Relaxed structures: P63mc InN(10-10) on Pnma LaInO3(110)

3 cells of InN(10-10) on 1 of LaInO3(110), with [0001] along [001]; the film is strained by +0.0% and −4.5% in the plane and +2.2% along its normal. The learned potential PET-MAD placed the film on the substrate, for up to three pairs of terminations. DFT then relaxed up to 6 Å on each side of the interface, with the rest of the substrate held and the rest of the film rigid, and the same atoms of each slab alone.

The interface (64 In, 16 La, 48 N and 48 O atoms), relaxed in r2SCAN+rVV10:
176
Lattice="5.7234 0 0 0 10.1474 0 0 0 57.6" pbc="T T F"
O 0.668 5.764 6.931
La 2.809 5.466 7.353
O 3.663 7.589 7.426
O 4.089 3.306 7.538
In 5.558 7.076 8.209
In 2.741 2.126 8.415
O 1.356 0.714 8.733
O 1.981 3.936 9.229
La 2.848 8.905 9.191
La 5.44 3.558 9.545
O 4.513 5.686 9.495
O 1.663 6.863 9.508
O 5.189 8.66 9.611
O 4.035 1.358 9.919
In 0.092 0.33 10.547
In 2.763 5.366 10.672
O 1.777 9.391 11.312
O 0.679 2.157 11.514
La 0.077 7.258 11.56
O 3.948 3.884 11.76
O 1.099 5.121 11.955
O 3.492 6.892 12.031
La 2.974 1.727 12.098
O 4.627 9.796 12.323
In 0 3.621 13.016
In 2.862 8.694 13.016
O 1.121 7.602 13.681
O 2.208 0.373 14.001
La 2.772 5.474 13.962
O 4.603 2.17 14.177
O 1.741 3.333 14.262
O 5.069 5.13 14.439
La 5.634 0.028 14.478
O 3.982 8.048 14.758
In 2.862 1.882 15.424
In 0 6.955 15.424
O 1.741 5.863 16.089
La 0.089 3.735 16.37
O 0.654 8.781 16.409
O 3.982 0.431 16.585
O 1.121 1.594 16.67
O 3.516 3.391 16.847
La 2.951 8.437 16.886
O 4.603 6.309 17.166
In 0 0.143 17.832
In 2.862 5.217 17.832
O 1.121 4.124 18.497
La 2.772 1.997 18.778
O 2.208 7.042 18.817
O 4.603 8.839 18.994
O 1.741 10.002 19.078
O 5.069 1.652 19.255
La 5.634 6.698 19.294
O 3.982 4.57 19.575
In 0 3.478 20.24
In 2.862 8.551 20.24
O 1.792 2.398 20.899
La 0.114 0.317 21.239
O 0.571 5.312 21.188
O 3.997 7.079 21.373
O 1.08 8.326 21.478
La 2.855 4.966 21.566
O 3.535 9.977 21.791
O 4.712 2.772 21.982
In 5.683 6.875 22.598
In 2.958 1.704 22.687
O 1.134 0.769 23.406
O 2.325 3.581 23.452
O 1.823 6.474 23.488
La 2.672 8.711 23.825
O 4.789 5.318 23.999
La 0.068 3.05 24.098
O 5.118 8.266 24.315
O 4.215 1.269 24.433
In 2.869 5.144 24.793
In 5.556 10.124 25.344
O 1.796 9.662 25.831
La 0.164 6.48 25.865
O 2.574 6.936 25.902
O 1.419 4.254 25.966
N 4.838 0.343 27.407
In 2.688 0.353 27.529
N 4.686 3.952 27.453
In 2.582 3.838 27.717
N 4.931 7.186 27.863
In 2.83 7.208 27.952
In 5.424 2.167 28.442
N 1.869 2.04 28.598
N 2.003 8.939 28.831
In 5.586 8.966 28.771
In 5.455 5.391 28.891
N 1.886 5.502 28.86
N 4.782 2.117 30.584
In 2.612 2.097 30.664
In 2.67 8.915 30.844
N 4.816 8.919 30.783
In 2.61 5.479 30.868
N 4.752 5.483 30.883
In 5.49 0.487 31.839
N 1.922 0.473 31.878
N 1.906 3.739 31.87
In 5.473 3.737 31.854
N 1.923 7.211 31.898
In 5.5 7.216 31.873
In 2.631 0.43 33.901
N 4.787 0.432 33.888
In 2.631 3.812 33.901
N 4.787 3.815 33.888
In 2.631 7.195 33.901
N 4.787 7.197 33.888
N 1.925 2.123 35.005
In 5.492 2.122 34.993
N 1.925 5.505 35.005
In 5.492 5.505 34.993
N 1.925 8.888 35.005
In 5.492 8.887 34.993
In 2.631 2.121 37.035
N 4.787 2.123 37.022
In 2.631 5.504 37.035
N 4.787 5.506 37.022
In 2.631 8.886 37.035
N 4.787 8.889 37.022
N 1.925 0.432 38.139
In 5.492 0.431 38.127
N 1.925 3.814 38.139
In 5.492 3.813 38.127
N 1.925 7.197 38.139
In 5.492 7.196 38.127
In 2.631 0.43 40.169
N 4.787 0.432 40.156
In 2.631 3.812 40.169
N 4.787 3.815 40.156
In 2.631 7.195 40.169
N 4.787 7.197 40.156
N 1.925 2.123 41.273
In 5.492 2.122 41.261
N 1.925 5.505 41.273
In 5.492 5.505 41.261
N 1.925 8.888 41.273
In 5.492 8.887 41.261
In 2.631 2.121 43.303
N 4.787 2.123 43.29
In 2.631 5.504 43.303
N 4.787 5.506 43.29
In 2.631 8.886 43.303
N 4.787 8.889 43.29
N 1.925 0.432 44.407
In 5.492 0.431 44.395
N 1.925 3.814 44.407
In 5.492 3.813 44.395
N 1.925 7.197 44.407
In 5.492 7.196 44.395
In 2.614 0.428 46.449
N 4.771 0.429 46.418
In 2.614 3.811 46.449
N 4.771 3.811 46.418
In 2.614 7.193 46.449
N 4.771 7.194 46.418
In 5.513 2.12 47.465
In 5.513 5.502 47.465
In 5.513 8.885 47.465
N 1.933 2.12 47.558
N 1.933 5.502 47.558
N 1.933 8.885 47.558
N 4.771 2.119 49.543
N 4.771 5.501 49.543
N 4.771 8.883 49.543
In 2.634 2.116 49.656
In 2.634 5.499 49.656
In 2.634 8.881 49.656
In 5.706 0.428 50.358
In 5.706 3.81 50.358
In 5.706 7.193 50.358
N 1.976 0.425 50.707
N 1.976 3.807 50.707
N 1.976 7.189 50.707

The strained slab of P63mc InN(10-10) alone (48 In and 48 N atoms), relaxed in r2SCAN+rVV10:
96
Lattice="5.7234 0 0 0 10.1474 0 0 0 38.4" pbc="T T F"
N 4.845 0.452 7.638
N 4.845 3.835 7.638
N 4.845 7.217 7.638
In 2.839 0.452 7.955
In 2.839 3.835 7.955
In 2.839 7.217 7.955
In 5.501 2.143 8.691
In 5.501 5.526 8.691
In 5.501 8.908 8.691
N 1.915 2.143 8.803
N 1.915 5.526 8.803
N 1.915 8.909 8.803
N 4.801 2.143 10.793
N 4.801 5.526 10.793
N 4.801 8.908 10.793
In 2.659 2.143 10.868
In 2.659 5.526 10.868
In 2.659 8.908 10.868
N 1.92 0.452 11.928
In 5.487 0.452 11.895
N 1.92 3.834 11.928
In 5.487 3.835 11.895
N 1.92 7.217 11.928
In 5.487 7.217 11.895
N 4.793 0.452 13.938
N 4.793 3.835 13.938
N 4.793 7.217 13.938
In 2.637 0.45 13.951
In 2.637 3.833 13.951
In 2.637 7.215 13.951
In 5.498 2.142 15.043
In 5.498 5.525 15.043
In 5.498 8.907 15.043
N 1.931 2.143 15.055
N 1.931 5.526 15.055
N 1.931 8.908 15.055
In 2.637 2.141 17.085
N 4.793 2.144 17.072
In 2.637 5.524 17.085
N 4.793 5.526 17.072
In 2.637 8.906 17.085
N 4.793 8.909 17.072
N 1.931 0.452 18.189
In 5.498 0.451 18.177
N 1.931 3.834 18.189
In 5.498 3.834 18.177
N 1.931 7.217 18.189
In 5.498 7.216 18.177
In 2.637 0.45 20.219
N 4.793 0.452 20.206
In 2.637 3.833 20.219
N 4.793 3.835 20.206
In 2.637 7.215 20.219
N 4.793 7.217 20.206
N 1.931 2.143 21.323
In 5.498 2.142 21.311
N 1.931 5.526 21.323
In 5.498 5.525 21.311
N 1.931 8.908 21.323
In 5.498 8.907 21.311
N 4.793 2.144 23.34
N 4.793 5.526 23.34
N 4.793 8.909 23.34
In 2.637 2.141 23.353
In 2.637 5.524 23.353
In 2.637 8.906 23.353
In 5.498 0.451 24.445
In 5.498 3.834 24.445
In 5.498 7.216 24.445
N 1.931 0.452 24.457
N 1.931 3.834 24.457
N 1.931 7.217 24.457
In 2.62 0.448 26.498
N 4.777 0.449 26.468
In 2.62 3.831 26.498
N 4.777 3.831 26.468
In 2.62 7.213 26.498
N 4.777 7.214 26.468
In 5.518 2.14 27.515
In 5.518 5.522 27.515
In 5.518 8.905 27.515
N 1.938 2.14 27.608
N 1.938 5.522 27.608
N 1.938 8.905 27.608
N 4.777 2.139 29.592
N 4.777 5.521 29.592
N 4.777 8.904 29.592
In 2.639 2.136 29.706
In 2.639 5.519 29.706
In 2.639 8.902 29.706
In 5.712 0.448 30.408
In 5.712 3.83 30.408
In 5.712 7.213 30.408
N 1.982 0.445 30.756
N 1.982 3.827 30.756
N 1.982 7.21 30.756

The interface (64 In, 16 La, 48 N and 48 O atoms), relaxed in r2SCAN+rVV10:
176
Lattice="5.7234 0 0 0 10.1474 0 0 0 57.6" pbc="T T F"
La 5.609 0.498 6.917
O 0.737 8.513 7.089
O 3.375 0.249 7.191
O 4.89 2.654 7.524
In 2.994 2.065 8.25
In 0.007 7.11 8.292
O 1.124 0.946 8.829
O 2.217 3.757 9.135
La 2.651 9.033 9.054
O 4.752 5.682 9.338
O 1.713 6.885 9.505
La 5.673 3.448 9.576
O 4.955 8.644 9.581
O 3.942 1.289 9.984
In 2.879 5.358 10.425
In 5.693 0.265 10.623
O 1.721 9.359 11.223
La 0.08 7.17 11.53
O 0.633 2.089 11.554
O 4.004 3.936 11.662
O 1.165 5.04 11.785
La 2.934 1.807 12.045
O 3.497 6.851 11.953
O 4.604 9.766 12.335
In 0 3.621 12.943
In 2.862 8.694 12.943
O 1.121 7.602 13.609
O 2.208 0.373 13.928
La 2.772 5.474 13.889
O 4.603 2.17 14.105
O 1.741 3.333 14.19
La 5.634 0.028 14.405
O 5.069 5.13 14.367
O 3.982 8.048 14.686
In 2.862 1.882 15.351
In 0 6.955 15.351
O 1.741 5.863 16.017
La 0.089 3.735 16.297
O 0.654 8.781 16.336
O 3.982 0.431 16.513
O 1.121 1.594 16.598
O 3.516 3.391 16.775
La 2.951 8.437 16.813
O 4.603 6.309 17.094
In 0 0.143 17.759
In 2.862 5.217 17.759
O 1.121 4.124 18.425
La 2.772 1.997 18.706
O 2.208 7.042 18.744
O 4.603 8.839 18.921
O 1.741 10.002 19.006
O 5.069 1.652 19.183
La 5.634 6.698 19.221
O 3.982 4.57 19.502
In 0 3.478 20.167
In 2.862 8.551 20.167
O 1.76 2.483 20.879
La 0.041 0.217 21.069
O 0.618 5.254 21.242
O 4.025 7.101 21.225
O 1.14 8.233 21.456
O 3.471 10.078 21.509
La 2.97 5.012 21.642
O 4.596 2.814 21.926
In 2.882 1.743 22.522
In 5.707 6.815 22.659
O 1.061 0.721 23.14
O 4.417 5.386 23.483
La 2.615 8.589 23.52
O 1.826 6.321 23.77
O 4.868 8.325 23.826
La 0.112 3.563 23.913
O 3.616 0.631 24.163
O 2.506 3.395 24.168
In 5.488 0.004 24.634
In 3.193 5.291 25.216
O 0.069 1.919 25.663
La 2.432 1.418 25.935
O 5.292 4.643 25.935
O 1.175 9.384 25.887
N 3.235 6.139 27.244
In 5.417 6.075 27.503
N 3.509 9.753 27.527
In 5.401 2.885 27.557
N 3.294 2.785 27.689
In 5.615 9.58 27.678
In 2.671 7.944 28.313
N 0.52 7.753 28.549
In 2.605 4.54 28.629
N 0.62 1.177 28.671
N 0.476 4.5 28.712
In 2.78 1.105 28.927
N 3.354 7.87 30.475
In 5.519 7.846 30.606
In 5.608 1.115 30.709
N 3.366 4.535 30.652
In 5.515 4.5 30.714
N 3.47 1.112 30.881
In 2.672 6.238 31.731
N 0.54 2.819 31.799
In 2.68 2.863 31.795
N 0.515 6.207 31.779
N 0.536 9.515 31.755
In 2.694 9.486 31.763
N 3.387 2.807 33.79
In 5.543 2.804 33.803
N 3.387 6.189 33.79
In 5.543 6.187 33.803
N 3.387 9.572 33.79
In 5.543 9.569 33.803
N 0.525 1.115 34.907
In 2.682 1.114 34.895
N 0.525 4.497 34.907
In 2.682 4.497 34.895
N 0.525 7.88 34.907
In 2.682 7.879 34.895
N 3.387 1.115 36.924
In 5.543 1.113 36.937
N 3.387 4.498 36.924
In 5.543 4.496 36.937
N 3.387 7.88 36.924
In 5.543 7.878 36.937
N 0.525 2.806 38.041
In 2.682 2.805 38.03
N 0.525 6.189 38.041
In 2.682 6.188 38.03
N 0.525 9.571 38.041
In 2.682 9.57 38.03
N 3.387 2.807 40.058
In 5.543 2.804 40.071
N 3.387 6.189 40.058
In 5.543 6.187 40.071
N 3.387 9.572 40.058
In 5.543 9.569 40.071
N 0.525 1.115 41.175
In 2.682 1.114 41.164
N 0.525 4.497 41.175
In 2.682 4.497 41.164
N 0.525 7.88 41.175
In 2.682 7.879 41.164
N 3.387 1.115 43.192
In 5.543 1.113 43.205
N 3.387 4.498 43.192
In 5.543 4.496 43.205
N 3.387 7.88 43.192
In 5.543 7.878 43.205
N 0.525 2.806 44.309
In 2.682 2.805 44.298
N 0.525 6.189 44.309
In 2.682 6.188 44.298
N 0.525 9.571 44.309
In 2.682 9.57 44.298
N 3.402 2.803 46.321
N 3.402 6.186 46.321
N 3.402 9.568 46.321
In 5.56 2.803 46.351
In 5.56 6.185 46.351
In 5.56 9.568 46.351
In 2.661 1.112 47.368
In 2.661 4.494 47.368
In 2.661 7.877 47.368
N 0.518 1.112 47.46
N 0.518 4.494 47.46
N 0.518 7.877 47.46
N 3.402 1.111 49.445
N 3.402 4.493 49.445
N 3.402 7.875 49.445
In 5.54 1.109 49.558
In 5.54 4.491 49.558
In 5.54 7.873 49.558
In 2.467 2.802 50.261
In 2.467 6.185 50.261
In 2.467 9.567 50.261
N 0.474 2.799 50.609
N 0.474 6.181 50.609
N 0.474 9.564 50.609
